Relaxed structures: FeSn2 with Cu on 4 of 8 Fe sites and Pb on 8 of 16 Sn sites

The cell and atoms relaxed within their starting symmetry. The learned potential PET-MAD chose the sites of any additives.

The crystal (Cu4Fe4Pb8Sn8), relaxed in r2SCAN:
{"group": "F222", "cell": {"a": 10.982, "b": 13.718, "c": 13.818}, "sites": [["Cu", "8f", 0, 0.2378, 0], ["Cu", "8h", 0.25, 0.25, 0.0246], ["Fe", "8g", 0, 0, 0.2456], ["Fe", "8i", 0.25, 0.0055, 0.25], ["Pb", "16k", 0.1213, 0.0833, 0.5837], ["Pb", "16k", 0.1239, 0.1666, 0.8319], ["Sn", "16k", 0.1267, 0.1653, 0.3237], ["Sn", "16k", 0.1285, 0.0762, 0.0828]]}
